Relaxed structures: amorphous Ge38Te35Se27

A learned potential made each cell by melting and quenching, and DFT then relaxed it at 0 K.

A cell of the glass, with its volume free (38 Ge, 27 Se and 35 Te atoms), relaxed in r2SCAN+rVV10:
100
Lattice="14.6164 0 0 0 14.6164 0 0 0 14.6164" pbc="T T T"
Ge 6.956 14.404 0.247
Ge 4.271 9.171 0.371
Te 8.393 1.928 0.457
Se 6.641 9.445 0.62
Te 4.989 4.744 0.652
Te 2.958 11.455 0.681
Se 0.86 2.749 0.925
Se 11.832 4.294 0.979
Se 11.039 8.309 0.965
Ge 12.664 10.049 1.067
Se 14.556 6.58 1.369
Ge 12.263 6.401 1.874
Te 3.553 7.658 2.323
Se 6.861 13.148 2.272
Ge 4.55 12.706 2.374
Te 3.243 0.377 2.615
Te 10.131 13.401 2.663
Te 13.683 0.271 2.947
Te 7.5 6.204 2.913
Ge 2.143 10.21 3.27
Se 13.399 10.576 3.308
Ge 5.907 8.428 3.541
Te 3.706 4.311 3.811
Ge 12.41 12.759 3.787
Te 6.921 2.447 4.021
Se 4.537 11.112 4.174
Ge 1.221 14.42 4.241
Se 8.991 9.816 4.295
Te 11.556 6.194 4.387
Ge 9.274 7.433 4.476
Te 0.637 7.795 4.681
Se 14.551 3.847 4.781
Te 10.73 2.197 5.003
Ge 6.125 4.995 5.027
Ge 4.35 1.895 5.066
Se 1.261 12.181 5.058
Ge 9.983 14.285 5.137
Ge 1.751 5.408 5.408
Ge 3.625 12.866 5.791
Te 4.708 7.646 5.884
Se 11.708 12.928 6.083
Ge 7.752 10.656 6.216
Te 7.676 13.963 6.434
Ge 7.427 1.973 6.542
Te 1.85 0.806 6.633
Se 12.079 9.495 6.602
Ge 0.431 3.01 6.921
Te 8.82 6.714 6.943
Ge 13.892 8.063 6.912
Ge 6.86 8.461 7.092
Te 9.736 2.811 7.461
Te 5.245 2.709 7.775
Te 12.713 5.912 7.891
Te 4.059 11.258 7.901
Te 1.967 4.765 8.035
Se 1.134 8.983 8.068
Se 9.355 10.693 8.19
Te 13.05 2.07 8.257
Ge 10.721 8.497 8.408
Ge 4.866 14.507 8.398
Te 0.104 13.325 8.883
Te 5.903 8.553 9.525
Ge 2.327 12.218 9.564
Te 7.093 14.217 9.937
Ge 7.593 10.797 9.982
Se 8.354 5.771 10.101
Ge 0.325 9.074 10.273
Ge 13.502 5.586 10.371
Ge 13.664 3.05 10.59
Te 11.273 13.923 10.57
Se 3.334 14.243 10.595
Te 12.498 9.939 10.673
Ge 13.402 12.412 10.948
Te 4.174 4.948 11.02
Se 9.69 2.56 11.24
Se 0.701 6.908 11.292
Se 1.901 10.606 11.313
Te 6.034 2.927 11.408
Ge 11.87 1.661 11.646
Ge 7.246 7.317 11.586
Se 0.992 2.305 11.687
Ge 9.713 4.879 11.82
Ge 5.378 13.598 11.784
Te 9.024 9.433 12.007
Se 5.133 11.218 12.108
Te 11.798 6.361 12.185
Ge 5.165 6.335 13.029
Se 3.542 8.133 12.991
Ge 7.158 10.768 13.31
Te 8.463 12.997 13.323
Ge 14.087 12.22 13.367
Ge 0.131 1.42 13.773
Ge 6.843 3.614 13.839
Se 8.533 5.372 13.832
Se 4.834 0.108 13.871
Se 12.363 1.316 13.926
Se 1.111 13.856 13.982
Te 0.163 9.757 14.135
Ge 14.031 4.632 14.409
Te 11.731 12.17 14.527

A cell of the glass, with its volume free (38 Ge, 27 Se and 35 Te atoms), relaxed in r2SCAN+rVV10:
100
Lattice="14.7113 0 0 0 14.7113 0 0 0 14.7113" pbc="T T T"
Te 14.499 11.494 0.084
Te 4.023 10.372 0.151
Te 5.2 0.982 0.322
Te 10.307 14.089 0.265
Se 7.322 12.659 0.429
Se 6.939 8.121 0.848
Ge 1.742 10.402 1.423
Ge 13.033 0.801 1.589
Ge 5.349 12.087 1.563
Te 7.175 4.485 1.691
Se 3.921 14.021 1.73
Se 0.777 0.29 1.867
Se 9.772 1.412 1.888
Te 1.259 7.831 1.913
Ge 5.387 6.483 2.028
Ge 5.698 2.506 2.38
Ge 8.713 12.381 2.444
Te 10.093 9.334 2.509
Se 12.507 12.993 2.783
Te 3.202 3.345 2.864
Te 10.859 5.632 2.89
Ge 7.568 8.995 2.919
Se 13.133 2.58 3.292
Ge 8.532 0.028 3.5
Ge 0.127 13.464 3.473
Te 1.92 11.587 3.782
Te 6.505 11.279 3.877
Ge 3.219 5.94 4.055
Te 13.482 9.149 4.059
Ge 10.798 3.127 4.245
Te 6.422 1.232 4.528
Te 0.56 5.273 4.598
Se 7.057 7.425 4.619
Ge 9.1 6.15 4.69
Ge 11.087 9.596 4.899
Te 2.805 1.564 5.041
Ge 11.958 13.504 5.076
Ge 14.488 2.701 5.418
Ge 12.696 6.352 5.483
Te 10.096 0.473 5.656
Se 8.367 4.14 5.71
Se 14.174 14.291 5.653
Te 2.519 8.608 5.992
Se 10.75 11.661 6.062
Se 4.193 5.242 6.286
Ge 0.041 9.12 6.364
Te 12.124 3.87 6.638
Te 10.33 7.655 6.552
Ge 3.33 3.168 7.047
Ge 7.659 10.62 7.043
Ge 1.536 6.246 7.083
Se 3.245 13.072 7.215
Se 14.215 11.182 7.389
Se 5.544 9.701 7.543
Se 13.845 7.359 7.674
Ge 9.58 4.742 7.849
Te 7.292 13.26 7.983
Se 1.149 3.246 8.143
Te 7.048 6.273 8.231
Ge 1.508 11.965 8.356
Te 5.203 2.308 8.665
Ge 4.866 11.657 8.963
Se 9.043 2.679 9.204
Te 9.373 9.681 9.347
Ge 2.815 0.175 9.47
Se 10.99 13.584 9.622
Ge 5.593 4.671 9.711
Se 2.565 10.391 9.763
Se 0.596 13.544 9.896
Ge 8.191 7.502 10.225
Ge 8.663 13.309 10.164
Ge 1.717 4.192 10.303
Te 3.476 6.068 10.275
Te 12.535 2.7 10.382
Se 14.512 5.518 10.927
Se 13.585 10.315 11.038
Te 10.258 6.177 11.097
Ge 8.887 3.945 11.204
Se 4.113 13.696 11.212
Ge 11.594 0.442 11.299
Ge 8.584 11.177 11.37
Ge 11.551 9.011 11.63
Ge 2.136 12.245 11.628
Se 7.666 0.15 11.672
Te 6.057 10.637 11.723
Se 6.607 4.37 11.834
Te 2.061 2.124 11.852
Te 6.401 7.915 12.087
Ge 14.167 2.107 12.314
Te 2.151 8.597 12.546
Se 13.456 14.585 12.736
Ge 9.666 0.696 12.813
Ge 14.478 9.562 13.057
Ge 14.636 5.697 13.336
Te 10.214 10.75 13.319
Te 9.642 3.143 13.549
Te 12.855 7.613 13.892
Ge 1.973 6.742 14.356
Te 13.837 3.508 14.5
Te 4.045 5.228 14.65

A cell of the glass, with its volume free (38 Ge, 27 Se and 35 Te atoms), relaxed in r2SCAN+rVV10:
100
Lattice="14.6431 0 0 0 14.6431 0 0 0 14.6431" pbc="T T T"
Se 12.205 6.209 0.386
Se 13.149 14.478 0.362
Te 1.267 7.885 0.507
Se 8.784 8.149 0.735
Te 12.395 10.247 1.116
Te 4.245 5.651 1.181
Ge 11.019 8.058 1.341
Ge 14.539 1.566 1.356
Te 4.991 8.636 1.35
Te 4.763 11.481 1.381
Te 9.207 11.911 1.734
Ge 3.417 14.515 1.696
Ge 6.829 13.093 1.79
Te 6.837 4.978 1.992
Te 9.261 1.14 2.081
Se 4.252 2.159 2.083
Ge 14.341 8.948 2.352
Te 12.913 3.121 2.702
Se 9.867 4.594 2.823
Se 1.181 0.36 2.968
Se 0.963 10.833 3.065
Ge 10.057 13.708 3.422
Se 11.144 8.166 3.795
Ge 8.247 2.861 3.882
Se 12.411 13.797 3.904
Ge 13.567 7.092 3.976
Te 6.031 14.331 4.009
Ge 2.939 2.081 4.094
Te 1.293 4.5 4.497
Te 7.105 10.079 4.531
Ge 12.442 1.45 4.63
Ge 10.027 6.144 4.573
Te 3.639 8.094 4.56
Ge 1.629 9.778 5.062
Se 4.906 4.376 5.36
Ge 7.203 12.541 5.452
Te 7.74 6.41 5.686
Se 9.506 13.03 5.67
Te 10.116 1.868 5.837
Se 2.259 11.855 6.132
Ge 3.012 5.92 6.159
Te 14.382 8.422 6.207
Se 11.6 5.441 6.311
Ge 8.146 8.821 6.593
Te 14.057 1.15 6.672
Ge 4.827 9.87 6.659
Ge 1.053 3.179 6.756
Te 10.6 9.46 7.05
Ge 4.828 3.204 7.394
Te 6.921 1.666 7.488
Se 2.9 1.773 7.483
Se 6.044 12.395 7.525
Ge 10.25 3.823 7.624
Se 6.421 8.689 8.242
Ge 11.624 7.301 8.277
Ge 1.761 11.293 8.4
Te 0.752 5.006 8.627
Ge 7.948 4.433 8.72
Te 13.784 11.455 8.683
Te 2.996 9.017 8.762
Ge 5.24 14.495 8.759
Se 4.788 4.783 9.217
Se 9.819 12.532 9.18
Te 11.991 2.941 9.349
Te 9.222 6.86 9.59
Se 2.854 12.697 9.946
Ge 8.832 0.168 10
Ge 6.984 11.295 10.084
Ge 2.698 4.189 10.194
Te 14.062 8.432 10.17
Ge 4.347 10.765 10.428
Se 2.373 1.917 10.788
Se 6.594 13.853 10.808
Ge 13.36 12.577 11.038
Se 13.803 0.264 11.144
Te 8.134 3.175 11.142
Ge 10.911 12.238 11.208
Ge 10.636 3.773 11.401
Te 14.143 5.952 11.539
Te 10.55 6.348 11.95
Se 2.619 5.608 12.149
Ge 13.147 9.461 12.436
Te 10.569 9.939 12.377
Te 6.638 6.504 12.56
Te 3.26 9.687 12.567
Te 9.935 14.211 12.671
Se 14.442 11.46 12.816
Te 7.296 10.676 12.899
Ge 12.312 0.72 12.974
Ge 2.806 1.986 13.129
Se 5.124 2.688 13.269
Se 11.843 3.009 13.342
Ge 4.622 4.992 13.318
Ge 5.54 8.824 13.444
Ge 5.071 12.609 13.433
Ge 13.849 7.416 13.696
Te 2.466 14.164 13.715
Te 1.06 3.381 14.513
Ge 8.53 5.769 14.572
Se 6.398 14.453 14.576

A cell of the glass, with its volume free (38 Ge, 27 Se and 35 Te atoms), relaxed in r2SCAN+rVV10:
100
Lattice="14.5521 0 0 0 14.5521 0 0 0 14.5521" pbc="T T T"
Te 6.528 12.298 0.515
Te 7.362 3.876 0.607
Te 3.928 11.223 0.558
Te 11.708 3.754 0.709
Se 3.159 0.43 1.022
Ge 7.171 1.313 1.044
Ge 5.017 8.854 1.013
Te 3.195 6.981 1.274
Ge 10.444 8.978 1.352
Te 9.493 0.256 1.499
Ge 2.072 2.773 1.5
Ge 0.757 8.479 1.859
Se 8.846 10.647 2.017
Te 14.229 5.878 2.144
Se 12.624 9.616 2.13
Te 14.301 1.526 2.153
Se 0.589 12.157 2.186
Te 10.039 6.832 2.747
Ge 2.513 10.804 3.041
Se 6.115 0.721 3.108
Te 5.087 4.485 3.148
Ge 1.761 14.166 3.141
Ge 12.489 7.508 3.45
Te 6.225 8.876 3.352
Se 11.388 12.933 3.844
Te 2.76 3.228 4.137
Se 3.767 12.662 4.104
Ge 9.654 11.405 4.157
Ge 6.644 2.736 4.254
Ge 13.406 11.56 4.422
Se 8.891 3.529 4.48
Ge 0.146 4.359 4.463
Se 4.317 7.566 4.494
Se 7.544 12.341 4.775
Se 9.938 9.427 5.465
Se 1.26 9.814 5.587
Te 0.099 13.74 5.577
Te 11.243 5.58 5.898
Ge 12.996 7.621 5.963
Se 0.42 6.147 6.087
Ge 3.447 8.991 6.19
Ge 2.544 12.446 6.335
Te 7.117 6.872 6.417
Se 6.251 2.308 6.565
Ge 8.603 2.734 6.766
Te 9.93 0.433 6.855
Se 12.829 2.469 6.944
Ge 7.883 13.315 6.9
Te 5.091 10.756 7.087
Te 12.658 11.802 7.31
Te 3.581 0.324 7.579
Ge 0.157 1.151 7.607
Ge 9.415 6.36 7.605
Ge 10.528 10.296 7.627
Ge 14.435 9.736 7.829
Se 3.285 7.381 7.981
Ge 13.459 4.573 8.276
Ge 5.938 14.061 8.373
Ge 5.594 6.873 8.526
Se 8.677 11.759 8.633
Te 1.484 3.567 8.735
Te 9.213 4.11 8.928
Se 1.437 11.543 8.927
Te 10.506 8.168 9.168
Te 5.165 4.472 9.463
Ge 3.962 10.453 9.522
Ge 9.7 13.982 9.753
Te 13.471 0.178 9.95
Te 7.38 0.967 9.966
Te 14.329 7.189 10.141
Ge 2.099 5.822 10.216
Se 6.528 8.372 10.163
Se 5.201 12.585 10.241
Ge 2.943 13.909 10.159
Se 12.661 3.621 10.733
Ge 0.012 12.433 10.722
Ge 0.323 2.459 10.963
Te 12.751 10.53 10.993
Te 3.412 1.561 11.686
Se 3.304 8.476 11.937
Ge 13.443 5.528 12.026
Te 5.731 4.895 12.136
Ge 5.451 7.467 12.098
Se 9.832 1.806 12.215
Se 9.161 12.71 12.294
Se 9.788 5.609 12.486
Te 1.449 4.739 12.779
Ge 11.174 11.43 12.844
Te 1.677 12.379 12.764
Te 10.18 9.056 13.336
Ge 1.914 0.377 13.494
Ge 1.99 7.246 13.497
Te 6.203 14.543 13.548
Ge 10.204 14.479 13.604
Ge 9.641 3.657 13.782
Te 14.12 1.7 13.905
Ge 11.806 6.186 13.971
Se 6.697 8.202 14.01
Se 0.197 8.662 14
Te 12.561 13.338 13.965

A cell of the glass, with its volume free (38 Ge, 27 Se and 35 Te atoms), relaxed in r2SCAN+rVV10:
100
Lattice="14.6284 0 0 0 14.6284 0 0 0 14.6284" pbc="T T T"
Ge 9.465 9.111 0.101
Se 3.784 3.051 0.442
Te 9.904 6.562 0.532
Se 11.249 10.677 0.465
Se 0.472 12.448 0.494
Te 0.706 8.365 0.729
Ge 5.689 9.376 0.84
Ge 2.389 4.92 0.914
Te 14.536 4.134 1.179
Ge 1.937 10.63 1.197
Se 7.823 10.263 1.423
Te 11.166 3.238 1.641
Ge 10.993 0.321 1.709
Se 4.455 13.68 2.111
Ge 12.348 10.159 2.521
Ge 14.028 11.975 2.571
Te 1.036 2.006 2.673
Te 13.581 7.923 2.813
Se 4.523 9.236 2.883
Se 3.021 5.753 3.031
Te 7.158 6.189 3.126
Ge 2.375 13.867 3.305
Se 7.767 2.583 3.603
Te 12.983 14.058 3.744
Te 1.6 11.11 3.807
Ge 4.003 3.603 3.859
Se 8.864 13.418 3.851
Ge 9.926 3.591 3.96
Ge 5.597 14.423 4.106
Ge 6.144 8.233 4.319
Se 11.121 10.341 4.544
Ge 10.959 12.7 4.806
Te 13.336 4.655 4.913
Te 10.376 6.113 4.874
Ge 8.676 0.869 5.044
Ge 0.756 2.978 5.098
Ge 5.769 5.079 5.059
Se 7.536 9.901 5.255
Se 10.79 1.966 5.486
Te 5.303 12.075 5.632
Te 3.433 14.255 5.86
Se 2.765 3.99 6.028
Se 4.856 7.168 6.012
Se 1.331 7.723 5.988
Te 0.13 1.001 6.622
Ge 14.272 6.221 6.786
Te 0.138 11.707 6.786
Se 7.425 0.695 7.02
Te 7.31 4.269 7.203
Ge 9.301 6.019 7.279
Te 10.642 13.365 7.266
Ge 0.158 9.19 7.482
Se 12.756 7.934 7.566
Ge 6.84 9.152 7.565
Ge 6.153 13.389 7.86
Ge 4.295 3.038 8.036
Ge 13.342 2.978 8.008
Se 9.029 8.124 8.272
Ge 12.827 12.455 8.408
Se 0.376 4.745 8.473
Te 7.935 11.429 8.798
Te 11.013 4.836 8.937
Ge 6.018 6.203 8.884
Te 2.455 1.209 9.275
Se 3.979 4.981 9.46
Te 1.834 8.906 9.467
Se 12.027 10.623 9.647
Ge 14.512 1.75 9.859
Te 3.85 12.493 10.048
Ge 13.421 14.161 10.096
Ge 5.986 11.081 10.546
Te 6.52 1.541 10.623
Se 11.189 0.164 10.729
Te 11.691 6.88 10.675
Te 5.02 8.665 10.826
Te 7.743 5.49 11.165
Ge 0.073 6.185 11.658
Se 14.541 12.817 11.668
Ge 5.145 14.121 11.698
Ge 2.699 1.985 11.798
Te 0.502 8.984 11.865
Ge 12.922 10.966 11.947
Te 10.921 3.169 12.235
Te 8.956 9.409 12.186
Te 0.241 2.551 12.342
Ge 6.924 7.751 12.344
Ge 6.37 3.549 12.37
Te 6.83 12.348 12.684
Ge 3.939 3.857 12.814
Ge 11.213 13.422 12.831
Ge 11.261 5.695 13.012
Se 3.515 0.215 13.233
Te 2.695 6.157 13.174
Se 13.436 6.235 13.834
Te 8.994 14.51 14.107
Ge 9.479 2.434 14.247
Te 3.971 10.875 14.178
Te 12.833 0.194 14.44
Se 6.133 7.209 14.514
Se 7.329 3.393 14.569

A cell of the glass, with its volume free (38 Ge, 27 Se and 35 Te atoms), relaxed in r2SCAN+rVV10:
100
Lattice="14.5077 0 0 0 14.5077 0 0 0 14.5077" pbc="T T T"
Te 14.041 2.048 0.349
Ge 5.668 5.433 0.287
Se 0.364 8.364 0.305
Se 6.469 10.477 0.252
Se 7.825 0.583 0.497
Ge 1.66 3.457 0.628
Te 3.622 1.763 0.998
Ge 9.643 2.004 1.094
Ge 8.644 11.076 1.086
Te 3.815 7.366 1.174
Te 7.775 6.891 1.428
Te 11.957 5.975 1.55
Se 13.279 11.338 1.714
Ge 5.946 8.762 1.794
Te 11.306 0.065 1.856
Ge 8.827 13.458 1.935
Ge 0.29 9.605 2.334
Ge 2.541 12.886 2.34
Se 4.832 13.419 2.464
Te 5.162 3.533 2.806
Se 9.631 9.731 2.837
Se 9.101 3.388 2.916
Se 2.397 10.546 2.945
Te 1.466 4.675 2.965
Ge 3.913 5.864 3.561
Ge 13.655 5.986 3.556
Se 1.126 14.195 3.703
Se 13.146 2.491 3.87
Te 5.622 9.916 4.143
Se 14.201 8.277 4.223
Ge 3.164 1.974 4.336
Ge 11.333 1.015 4.393
Te 7.484 6.399 4.443
Te 8.153 13.938 4.393
Ge 8.004 9.053 4.517
Ge 5.52 12.983 4.828
Ge 8.977 1.975 4.898
Te 11.88 12.989 5.17
Ge 0.613 12.37 5.368
Ge 13.235 4.305 5.532
Se 4.836 0.838 5.901
Te 2.795 7.516 6.077
Se 2.34 3.708 6.183
Te 10.718 4.898 6.201
Ge 6.341 2.934 6.308
Te 3.213 12.138 6.405
Te 8.621 10.242 6.72
Te 11.207 9.314 6.791
Ge 0.147 2.495 6.965
Te 7.115 6.133 7.34
Ge 2.763 9.798 7.397
Te 0.475 14.044 7.549
Ge 12.412 13.764 7.575
Te 11.373 1.652 7.665
Ge 4.212 3.561 7.711
Ge 4.682 7.002 7.851
Se 13.961 6.38 7.971
Te 0.315 10.402 8.205
Ge 11.655 5.844 8.433
Se 7.439 2.224 8.49
Ge 8.91 14.358 8.454
Te 6.556 12.821 8.632
Te 3.457 1.223 8.838
Ge 10.617 8.002 9.026
Te 4.831 9.356 8.966
Te 11.165 12.1 9.207
Se 3.749 5.295 9.317
Se 0.412 3.124 9.366
Ge 5.962 0.608 9.506
Ge 14.175 8.22 9.455
Ge 12.713 2.434 9.768
Ge 8.194 8.353 9.838
Se 11.311 4.332 10.352
Te 2.496 12.357 10.494
Se 12.213 8.607 10.698
Se 9.084 0.574 10.875
Ge 6.589 4.613 10.888
Te 1.758 7.874 10.979
Ge 11.026 13.829 11.156
Se 12.989 0.68 11.346
Te 8.432 10.717 11.297
Te 3.007 1.79 11.547
Ge 5.525 1.133 11.889
Te 8.547 6.486 11.874
Ge 1.714 10.297 11.906
Te 13.823 5.092 12.192
Te 5.859 6.912 12.345
Se 14.101 11.288 12.394
Se 6.761 2.93 12.835
Ge 3.597 12.653 12.83
Se 5.785 13.555 13.067
Te 1.878 5.297 13.328
Se 11.261 12.806 13.326
Ge 9.902 10.829 13.4
Te 10.327 3.284 13.459
Se 3.428 10.384 13.578
Se 11.214 8.908 13.925
Ge 13.286 10.021 14.217
Ge 12.616 4.174 14.329
Te 1.852 13.834 14.457
